Relaxed structures from a DFT study of one Sr atom on free-standing monolayer 1H-MoS2 with a vacancy of one Mo and three of its S neighbours (cut from the upper face)

They can include metastable forms and reference structures, such as a clean host or a free molecule. Learned potentials proposed many of the starting structures, and made any amorphous part.

A slab (Mo26S51Sr), relaxed in r2SCAN+rVV10:
78
Lattice="14.2758 8.2421 0 -14.2758 8.2421 0 0 0 17" pbc="T T F"
S -3.174 1.902 6.494
S 9.452 7.315 6.529
S -1.601 4.637 6.557
S 1.636 4.612 6.589
S 7.91 4.566 6.631
S 6.322 7.347 6.648
S 0.014 7.361 6.631
S -4.782 10.042 6.649
S -3.199 12.751 6.558
S 0.115 12.817 6.611
S -7.956 4.599 6.716
S -4.782 4.584 6.669
S 4.757 4.577 6.651
S -9.567 7.315 6.697
S -6.367 7.312 6.686
S -3.186 7.335 6.651
S 3.187 7.353 6.661
S -11.095 9.997 6.656
S -7.946 10.061 6.665
S -1.58 10.074 6.659
S 1.603 10.086 6.673
S 4.76 10.109 6.689
S 7.924 10.105 6.669
S 3.156 12.893 6.715
S 0.078 1.695 6.813
S -1.246 15.659 7.255
Mo -1.536 2.789 8.005
Mo 11.065 8.284 7.952
Mo 1.581 2.816 8.1
Mo 0.013 5.498 8.148
Mo -1.588 13.56 8.093
Mo -4.739 13.739 8.136
Mo -4.709 2.737 8.19
Mo 4.75 2.755 8.214
Mo -3.165 5.495 8.192
Mo 3.178 5.512 8.207
Mo 6.343 5.507 8.196
Mo -7.946 8.242 8.239
Mo -4.767 8.232 8.225
Mo -1.585 8.239 8.2
Mo 1.595 8.25 8.216
Mo 7.931 8.247 8.184
Mo 4.762 8.26 8.23
Mo -6.351 10.983 8.206
Mo -3.199 10.965 8.197
Mo 0.011 10.992 8.221
Mo 3.168 11.012 8.242
Mo -9.542 5.524 8.277
Mo -6.346 5.492 8.253
Mo -11.097 8.252 8.281
Mo 6.352 11.003 8.252
Mo 1.551 13.76 8.277
S -12.989 7.554 9.419
S -2.914 1.723 9.662
S -1.529 4.511 9.677
S 1.545 4.567 9.728
S 7.957 4.604 9.723
S -0.001 7.302 9.74
S 9.637 7.354 9.656
S -3.18 12.843 9.73
S 3.078 1.898 9.755
S -7.931 4.586 9.818
S -4.716 4.55 9.767
S 4.763 4.591 9.762
S -6.346 7.33 9.797
S -3.159 7.309 9.765
S 3.174 7.327 9.777
S 6.369 7.334 9.762
S -9.544 7.378 9.826
S -7.942 10.093 9.775
S -4.771 10.069 9.771
S -1.597 10.066 9.755
S 1.58 10.071 9.782
S 4.759 10.085 9.8
S 7.986 10.06 9.758
S 3.107 12.849 9.81
S -0.051 12.871 9.806
Sr -1.397 15.641 10.506

A slab (Mo26S51Sr), relaxed in r2SCAN+rVV10:
78
Lattice="14.2758 8.2421 0 -14.2758 8.2421 0 0 0 17" pbc="T T F"
S -3.188 1.84 6.011
S -4.778 4.577 6.148
S -1.61 4.589 6.055
S 1.627 4.585 6.09
S 4.759 4.573 6.149
S -3.183 7.33 6.139
S 0.004 7.34 6.125
S 3.18 7.34 6.148
S 6.336 7.333 6.138
S 9.497 7.341 6.056
S -11.094 10.016 6.135
S -4.766 10.06 6.149
S 7.923 10.091 6.148
S -6.354 12.811 6.126
S -3.156 12.784 6.092
S 0.054 12.842 6.135
S -7.954 4.592 6.192
S -9.572 7.316 6.19
S -6.363 7.323 6.17
S -7.942 10.068 6.164
S -1.581 10.077 6.15
S 1.586 10.086 6.164
S 4.753 10.091 6.17
S 3.154 12.873 6.19
S 0.077 1.601 6.422
S -1.344 15.619 6.43
Mo -1.578 2.738 7.52
Mo 11.116 8.239 7.521
Mo 1.592 2.783 7.607
Mo 0.002 5.473 7.644
Mo -4.739 13.746 7.645
Mo -1.613 13.713 7.61
Mo -4.726 2.729 7.677
Mo 4.75 2.753 7.717
Mo -6.344 5.491 7.728
Mo -3.166 5.485 7.679
Mo 3.174 5.504 7.699
Mo 6.349 5.5 7.691
Mo -7.935 8.249 7.732
Mo -4.759 8.236 7.714
Mo -1.589 8.236 7.691
Mo 1.586 8.24 7.703
Mo 4.763 8.245 7.713
Mo 7.942 8.241 7.679
Mo -11.128 8.284 7.735
Mo -6.343 10.991 7.703
Mo -3.18 10.984 7.7
Mo -0.009 10.994 7.718
Mo 3.164 10.989 7.731
Mo 6.348 10.99 7.728
Mo 1.537 13.737 7.735
Mo -9.54 5.507 7.753
S -13.112 7.571 8.859
S -2.997 1.73 9.154
S -4.723 4.548 9.248
S -1.549 4.484 9.17
S 1.543 4.553 9.218
S 7.96 4.605 9.228
S -0.008 7.287 9.228
S 9.618 7.342 9.171
S 7.975 10.058 9.248
S -3.171 12.87 9.219
S 3.081 1.876 9.273
S -7.925 4.575 9.289
S 4.761 4.593 9.257
S -6.334 7.327 9.28
S -3.159 7.302 9.252
S 3.169 7.322 9.264
S 6.372 7.327 9.252
S -9.533 7.375 9.301
S -7.93 10.096 9.268
S -4.757 10.078 9.265
S -1.597 10.063 9.257
S 1.567 10.06 9.268
S 4.764 10.064 9.28
S 3.122 12.809 9.301
S -0.083 12.876 9.275
Sr 2.583 14.99 10.989

A slab (Mo26S51Sr), relaxed in r2SCAN+rVV10:
78
Lattice="14.2758 8.2421 0 -14.2758 8.2421 0 0 0 17" pbc="T T F"
Sr -12.989 7.659 6.404
S 0.024 1.848 7.268
S -1.636 4.625 7.258
S 1.617 4.625 7.272
S 9.51 7.341 7.322
S -0.005 7.375 7.323
S 11.066 10.082 7.257
S 4.749 4.537 7.365
S -4.791 4.57 7.383
S -6.365 7.308 7.41
S -3.194 7.343 7.361
S 3.182 7.339 7.366
S 6.333 7.322 7.376
S -11.161 9.876 7.394
S -7.947 10.04 7.387
S -4.763 10.073 7.385
S -1.58 10.112 7.385
S 1.592 10.106 7.39
S 4.755 10.091 7.413
S 7.911 10.075 7.399
S -6.341 12.815 7.372
S -3.115 12.822 7.377
S 0.092 12.93 7.406
S -9.58 7.261 7.459
S 6.323 12.815 7.452
S 3.164 12.9 7.467
S -1.253 15.699 7.921
Mo -1.587 2.776 8.724
Mo 1.507 2.818 8.754
Mo -0.011 5.5 8.829
Mo 11.098 8.257 8.813
Mo -3.171 5.491 8.897
Mo 3.156 5.484 8.9
Mo 6.331 5.481 8.918
Mo 9.545 5.51 8.91
Mo -4.762 8.24 8.941
Mo 1.581 8.245 8.913
Mo 4.754 8.236 8.943
Mo 7.933 8.226 8.932
Mo -1.59 8.252 8.905
Mo -9.553 10.947 8.917
Mo -6.357 10.982 8.933
Mo -3.18 10.996 8.949
Mo 9.539 10.968 8.916
Mo -1.57 13.69 8.948
Mo -6.341 5.48 8.975
Mo -7.941 8.23 8.968
Mo 0.008 11.016 8.952
Mo 3.165 10.994 8.97
Mo 6.348 10.975 8.982
Mo 4.76 13.724 9.038
Mo -11.107 8.12 9.107
Mo 1.581 13.766 9.076
S -12.982 7.528 10.247
S -2.989 1.779 10.385
S 2.991 1.888 10.438
S -1.533 4.505 10.381
S 1.499 4.54 10.406
S -0.012 7.296 10.433
S 9.595 7.345 10.446
S -4.713 4.549 10.486
S 4.731 4.546 10.461
S 7.939 4.592 10.465
S -6.329 7.326 10.517
S -3.155 7.309 10.472
S 3.15 7.299 10.475
S 6.346 7.303 10.488
S 4.751 10.05 10.524
S 7.974 10.044 10.499
S -7.965 10.085 10.492
S -4.77 10.074 10.497
S -1.584 10.066 10.484
S 1.57 10.055 10.495
S -3.183 12.851 10.502
S -9.49 7.331 10.596
S -0.054 12.84 10.575
S 3.133 12.8 10.578
S 6.378 12.791 10.561

A slab (Mo26S51Sr), relaxed in r2SCAN+rVV10:
78
Lattice="14.2758 8.2421 0 -14.2758 8.2421 0 0 0 17" pbc="T T F"
Sr -1.457 0.843 5.972
S -3.231 1.865 7.761
S -1.595 4.633 7.775
S 1.648 4.595 7.829
S 9.465 7.307 7.775
S -3.156 12.759 7.829
S -7.963 4.597 7.933
S -4.788 4.593 7.889
S 4.766 4.574 7.887
S -9.571 7.323 7.912
S -6.361 7.317 7.908
S -3.185 7.335 7.882
S 3.189 7.341 7.892
S 6.331 7.333 7.882
S 0.014 7.353 7.865
S -11.072 10.03 7.855
S -7.927 10.058 7.894
S -4.763 10.052 7.892
S -1.579 10.069 7.886
S 1.601 10.078 7.894
S 4.758 10.092 7.908
S 7.904 10.092 7.889
S -6.361 12.796 7.865
S 0.054 12.815 7.855
S 3.148 12.869 7.912
S 0.118 1.711 8.008
S -1.424 15.526 8.006
Mo -1.539 2.804 9.246
Mo 11.078 8.172 9.245
Mo -4.745 2.739 9.404
Mo 1.629 2.797 9.353
Mo -3.16 5.487 9.415
Mo 0.013 5.484 9.374
Mo 3.18 5.503 9.44
Mo 6.35 5.496 9.432
Mo -1.585 8.237 9.432
Mo 1.596 8.245 9.442
Mo 7.944 8.235 9.415
Mo -9.511 10.986 9.438
Mo -6.343 10.98 9.442
Mo -3.176 10.978 9.44
Mo 0.006 10.986 9.438
Mo -4.743 13.73 9.374
Mo -1.608 13.675 9.352
Mo -9.561 5.52 9.481
Mo -6.351 5.494 9.469
Mo -7.943 8.24 9.457
Mo -4.763 8.232 9.456
Mo -11.134 8.273 9.464
Mo 4.765 8.251 9.456
Mo 3.168 11.001 9.457
Mo 6.342 10.995 9.469
Mo 1.545 13.748 9.464
S -13.154 7.594 10.299
S -2.972 1.715 10.827
S -1.529 4.5 10.918
S 9.614 7.316 10.917
S 3.092 1.867 10.988
S -4.724 4.545 10.987
S -7.949 4.589 11.028
S 1.55 4.56 10.963
S 4.768 4.577 10.995
S -6.352 7.325 11.022
S -3.159 7.3 10.992
S 0.002 7.295 10.967
S 3.176 7.324 11.007
S 6.374 7.327 10.992
S -9.585 7.385 11.02
S -7.934 10.078 11.003
S -4.755 10.072 11.007
S -1.58 10.066 10.995
S 1.581 10.073 11.003
S 4.756 10.08 11.022
S 7.977 10.06 10.987
S -6.316 12.835 10.967
S -3.174 12.862 10.963
S -0.071 12.873 10.987
S 3.087 12.85 11.02

A slab (Mo26S51Sr), relaxed in r2SCAN+rVV10:
78
Lattice="14.2758 8.2421 0 -14.2758 8.2421 0 0 0 17" pbc="T T F"
S -3.187 1.84 6.796
S -1.603 4.609 6.815
S 9.486 7.327 6.817
S -7.95 4.59 6.933
S -4.774 4.584 6.889
S 1.611 4.584 6.861
S 4.728 4.556 6.908
S 7.903 4.568 6.88
S -6.364 7.325 6.904
S 3.161 7.343 6.895
S 6.319 7.323 6.879
S -3.182 7.351 6.879
S -0.004 7.358 6.879
S -7.976 10.073 6.915
S -4.778 10.077 6.895
S -1.582 10.113 6.909
S 1.564 10.114 6.916
S 4.75 10.091 6.904
S 7.919 10.084 6.89
S -3.162 12.799 6.865
S -9.579 7.296 6.964
S -11.142 9.947 6.971
S 0.09 12.918 6.972
S 3.167 12.891 6.965
S 0.061 1.61 7.26
S -1.36 15.628 7.271
Mo -1.611 2.806 8.337
Mo 11.041 8.235 8.34
Mo -4.747 2.741 8.427
Mo 1.56 2.828 8.419
Mo -3.171 5.509 8.426
Mo -0.008 5.497 8.41
Mo 6.324 5.494 8.441
Mo 9.512 5.502 8.412
Mo -4.766 8.247 8.449
Mo 4.751 8.246 8.449
Mo 7.92 8.234 8.427
Mo -1.596 8.261 8.441
Mo -1.667 13.719 8.424
Mo 4.72 2.745 8.485
Mo -9.51 5.491 8.528
Mo -6.34 5.494 8.465
Mo 3.158 5.511 8.46
Mo -7.934 8.24 8.474
Mo 1.577 8.261 8.45
Mo -6.366 10.989 8.451
Mo -3.194 10.994 8.462
Mo -0.016 11.024 8.487
Mo 3.173 10.994 8.475
Mo 6.348 10.986 8.465
Mo -11.049 8.186 8.612
Mo 1.662 13.718 8.613
S -3.08 1.781 9.951
S -7.895 4.559 10.044
S -4.734 4.569 9.992
S -1.565 4.558 9.959
S 1.532 4.604 10.007
S 4.744 4.592 10.015
S 7.926 4.594 9.983
S -6.329 7.329 10.017
S -3.172 7.327 9.996
S -0.015 7.323 9.982
S 3.161 7.343 10.01
S 6.344 7.325 9.996
S 9.546 7.32 9.961
S -7.949 10.087 10.02
S -4.779 10.076 10.01
S -1.605 10.079 10.016
S 1.567 10.082 10.021
S 4.765 10.059 10.018
S 7.953 10.059 9.993
S -3.221 12.855 10.01
Sr -0.513 0.303 10.092
S 3.059 1.869 10.061
S -9.437 7.337 10.097
S 3.204 12.747 10.098
S -0.086 12.897 10.064
S -12.476 7.205 10.204

A slab (Mo26S51Sr), relaxed in r2SCAN+rVV10:
78
Lattice="14.2758 8.2421 0 -14.2758 8.2421 0 0 0 17" pbc="T T F"
S -3.188 1.839 6.901
S 3.186 1.839 6.902
S -1.612 4.646 6.92
S 1.61 4.646 6.92
S -9.43 7.304 6.899
S 9.427 7.304 6.898
S -3.271 12.738 6.869
S 3.269 12.738 6.869
S -0.001 12.837 6.866
S -7.865 4.547 6.997
S 7.862 4.547 6.997
S -4.739 4.57 7.022
S 4.737 4.57 7.022
S -6.318 7.313 7.019
S 6.316 7.314 7.019
S -3.171 7.357 7.022
S -0.001 7.379 7.005
S 3.169 7.357 7.022
S -7.959 10.073 7.017
S -4.794 10.051 7.016
S -1.575 10.097 7.004
S 1.573 10.097 7.004
S 4.792 10.051 7.016
S 7.957 10.074 7.017
S -1.549 15.586 7.022
S 1.546 15.587 7.024
S -0.001 1.692 7.192
Mo -1.738 13.724 8.318
Mo 1.736 13.724 8.318
Mo -1.568 2.824 8.404
Mo 1.566 2.824 8.405
Mo -11.034 8.189 8.381
Mo 11.032 8.188 8.38
Mo -9.494 5.485 8.491
Mo -0.001 5.502 8.512
Mo 9.492 5.485 8.49
Mo -3.194 10.998 8.54
Mo 3.192 10.998 8.54
Mo -0.001 11.077 8.524
Mo -4.704 2.725 8.555
Mo 4.702 2.725 8.555
Mo -6.317 5.482 8.576
Mo -3.156 5.511 8.564
Mo 3.154 5.511 8.564
Mo 6.315 5.482 8.576
Mo -7.931 8.226 8.551
Mo -4.76 8.243 8.586
Mo 4.758 8.243 8.586
Mo 7.929 8.226 8.551
Mo -1.584 8.278 8.572
Mo 1.582 8.278 8.572
Mo -6.375 10.977 8.573
Mo 6.373 10.977 8.573
Sr -0.001 16.399 9.625
S -0.002 13.199 9.945
S -11.344 9.922 10.023
S 11.343 9.921 10.022
S -3.17 12.886 10.037
S 3.167 12.886 10.037
S -1.541 4.542 10.067
S 1.539 4.542 10.067
S -7.935 4.583 10.102
S -4.716 4.552 10.124
S 4.714 4.552 10.124
S 7.933 4.583 10.102
S -9.579 7.298 10.05
S -6.354 7.319 10.132
S -3.157 7.338 10.134
S -0.001 7.326 10.105
S 3.155 7.338 10.134
S 6.352 7.319 10.132
S 9.577 7.297 10.05
S -7.984 10.055 10.116
S -4.763 10.089 10.127
S 4.761 10.089 10.127
S 7.982 10.055 10.116
S -1.57 10.152 10.098
S 1.568 10.152 10.098

A slab (Mo26S51Sr), relaxed in r2SCAN+rVV10:
78
Lattice="14.2758 8.2421 0 -14.2758 8.2421 0 0 0 17" pbc="T T F"
S 0.056 1.806 6.383
S -1.638 4.632 6.422
S 1.619 4.663 6.419
S 11.089 10.032 6.42
S 4.751 4.539 6.546
S 9.5 7.305 6.491
S -0.011 7.382 6.511
S -11.118 9.894 6.529
S -3.135 12.779 6.546
S -4.791 4.536 6.587
S -9.587 7.252 6.611
S -6.381 7.281 6.608
S -3.213 7.315 6.564
S 3.189 7.345 6.558
S 6.334 7.316 6.57
S -7.965 10.028 6.578
S -4.785 10.039 6.58
S -1.602 10.073 6.578
S 1.586 10.09 6.583
S 4.759 10.088 6.61
S 7.932 10.068 6.6
S -6.358 12.785 6.558
S 0.047 12.831 6.574
S 6.315 12.802 6.644
S 3.137 12.876 6.635
S -1.229 15.664 7.059
Mo -1.513 2.748 7.821
Mo 1.504 2.812 7.841
Mo -0.007 5.502 7.997
Mo 11.129 8.181 7.955
Mo -3.175 5.46 8.096
Mo 3.163 5.484 8.082
Mo 6.33 5.47 8.11
Mo -4.782 8.212 8.144
Mo -1.605 8.225 8.105
Mo 1.58 8.235 8.108
Mo 4.759 8.233 8.14
Mo 7.943 8.212 8.118
Mo 9.582 10.934 8.112
Mo -9.571 10.955 8.1
Mo -6.372 10.959 8.128
Mo -3.198 10.963 8.138
Mo -0.015 10.975 8.146
Mo -4.742 13.72 8.085
Mo -1.581 13.67 8.097
Mo -6.35 5.455 8.176
Mo -11.145 8.133 8.196
Mo -7.971 8.209 8.153
Mo 3.155 10.99 8.16
Mo 6.353 10.968 8.18
Mo 1.511 13.738 8.193
Mo 4.729 13.725 8.209
S 1.199 15.787 9.301
S -1.503 4.46 9.54
S -2.852 1.694 9.554
S 2.946 1.853 9.58
S 1.496 4.514 9.556
S -0.015 7.278 9.623
S 9.615 7.314 9.611
S -4.709 4.513 9.682
S 4.725 4.546 9.65
S -9.567 7.343 9.743
S -6.363 7.304 9.713
S -3.17 7.278 9.671
S 3.155 7.292 9.666
S 6.357 7.297 9.679
S -1.608 10.038 9.684
S 1.567 10.043 9.69
S 7.997 10.027 9.687
S -7.99 10.067 9.676
S -4.787 10.051 9.693
S 4.748 10.053 9.716
S -6.34 12.815 9.653
S -3.184 12.83 9.671
S -0.07 12.826 9.734
S 3.077 12.822 9.731
S 6.345 12.791 9.749
Sr 0.103 1.83 10.617
